Relaxed surfaces of Nb3Te4 (P63/m)

Miller indices refer to the conventional cell with roughly a = 10.8 Å, c = 3.7 Å. A slab's termination, or an adsorbate's site, needn't be the most stable one. Unless it was free, the lattice is the bulk crystal's, which may come from another functional.

A (10-10) slab (12 Nb and 16 Te atoms), relaxed in r2SCAN with the first 11 atoms held:
28
Lattice="3.6629 0 0 0 10.8084 0 0 0 31.8833" pbc="T T F"
Nb 0.916 0.669 13.236
Te 0.916 8.717 13.579
Te 2.747 2.092 14.79
Nb 2.747 10.139 15.133
Te 2.747 7.585 16.75
Te 0.916 0 17.305
Te 0.916 4.272 17.356
Nb 2.747 2.215 17.811
Nb 0.916 6.95 18.76
Nb 2.747 9.262 18.97
Nb 0.916 3.189 19.918
Te 2.747 2.073 7.374
Te 0.916 5.346 7.762
Te 0.916 9.38 7.961
Nb 2.747 7.373 8.657
Nb 0.916 1.376 9.354
Nb 2.747 3.851 9.494
Nb 0.916 8.468 10.64
Te 2.747 10.713 11.052
Te 2.747 6.395 11.205
Te 0.916 3.13 11.494
Te 2.747 1.133 20.378
Te 2.747 5.408 20.439
Te 0.916 8.633 20.983
Nb 0.916 6.103 22.687
Te 0.916 3.272 22.986
Nb 2.747 4.849 24.32
Te 2.747 7.525 24.325

A (11-20) slab (12 Nb and 16 Te atoms), relaxed in r2SCAN with the first 11 atoms held:
28
Lattice="3.6629 0 0 0 18.7208 0 0 0 26.5483" pbc="T T F"
Te 0.916 8.755 11.573
Nb 0.916 5.734 11.697
Te 0.916 16.155 11.662
Nb 2.747 3.627 12.671
Te 2.747 11.926 12.705
Te 2.747 0.606 12.794
Nb 0.916 13.935 13.34
Te 2.747 6.189 13.754
Nb 0.916 17.772 14.217
Te 0.916 3.12 14.886
Te 2.747 15.601 14.886
Te 2.747 9.757 7.436
Nb 0.916 8.312 8.956
Te 0.916 12.614 9.347
Te 2.747 6.152 9.35
Nb 2.747 10.438 10.163
Te 0.916 3.204 10.613
Nb 2.747 14.076 11.079
Nb 2.747 0.948 15.55
Te 0.916 12.476 16.028
Nb 2.747 4.859 16.48
Te 0.916 18.121 16.986
Te 0.916 6.914 17.191
Nb 0.916 15.074 17.187
Nb 2.747 13.169 17.974
Te 2.747 2.563 18.165
Nb 0.916 4.597 18.526
Te 2.747 15.481 19.318

A (21-30) slab (18 Nb and 24 Te atoms), relaxed in r2SCAN with the first 21 atoms held:
42
Lattice="3.6629 0 0 0 28.5964 0 0 0 28.4484" pbc="T T F"
Nb 2.747 23.812 11.752
Nb 0.916 8.387 12.031
Te 2.747 6.128 12.278
Te 0.916 2.901 12.809
Te 0.916 25.665 12.755
Te 2.747 15.483 12.926
Te 2.747 21.315 12.98
Te 0.916 12.256 13.457
Nb 2.747 9.997 13.704
Nb 0.916 23.168 13.983
Nb 0.916 5.212 14.357
Te 2.747 28.565 14.466
Te 0.916 8.202 14.807
Nb 2.747 2.959 14.915
Nb 2.747 13.599 15.29
Nb 0.916 26.77 15.569
Te 2.747 24.511 15.816
Te 0.916 15.452 16.293
Te 0.916 21.284 16.347
Te 2.747 5.27 16.463
Te 2.747 11.102 16.518
Te 2.747 20.184 7.453
Te 2.747 16.366 8.639
Nb 0.916 18.551 8.762
Te 0.916 13.217 9.287
Te 0.916 22.696 9.799
Nb 2.747 20.391 10.257
Nb 0.916 15.541 10.778
Te 2.747 10.127 10.851
Nb 2.747 13.162 11.385
Te 0.916 18.54 11.463
Te 0.916 2.054 17.001
Nb 2.747 28.387 17.238
Nb 0.916 12.987 17.291
Nb 0.916 23.59 17.992
Nb 2.747 21.57 18.391
Te 0.916 26.601 18.358
Nb 2.747 3.458 18.889
Te 0.916 5.34 19.975
Te 2.747 0.885 20.112
Te 2.747 23.574 20.163
Nb 0.916 2.815 20.85

A (12-30) slab (18 Nb and 24 Te atoms), relaxed in r2SCAN with the first 22 atoms held:
42
Lattice="3.6629 0 0 0 28.5964 0 0 0 28.819" pbc="T T F"
Te 0.916 19.205 11.727
Te 0.916 13.541 11.839
Te 2.747 22.534 12.239
Nb 0.916 16.262 12.419
Te 0.916 4.085 12.507
Nb 0.916 24.626 12.482
Nb 0.916 28.56 12.619
Nb 2.747 2.079 13.574
Nb 2.747 6.013 13.71
Te 2.747 26.554 13.686
Nb 2.747 14.377 13.774
Te 0.916 8.105 13.954
Te 2.747 17.098 14.353
Te 2.747 11.434 14.466
Te 0.916 0.822 15.265
Te 0.916 23.754 15.377
Te 2.747 4.15 15.777
Nb 0.916 6.243 16.02
Te 0.916 14.298 16.045
Nb 0.916 26.475 15.957
Nb 0.916 10.176 16.157
Nb 2.747 12.292 17.112
Te 2.747 19.368 7.477
Te 0.916 22.521 8.778
Nb 0.916 18.25 9.25
Te 2.747 16.209 10.046
Nb 2.747 20.571 10.02
Nb 2.747 24.263 10.195
Te 0.916 26.381 10.271
Te 2.747 1.225 10.947
Te 2.747 8.165 17.236
Nb 2.747 24.781 17.154
Nb 2.747 16.306 17.282
Te 0.916 18.458 17.591
Te 2.747 27.316 17.977
Te 0.916 11.039 18.812
Te 0.916 5.312 18.939
Nb 0.916 16.436 19.34
Te 2.747 14.37 19.371
Nb 0.916 8.082 19.587
Nb 2.747 6.363 20.72
Te 2.747 8.888 21.602
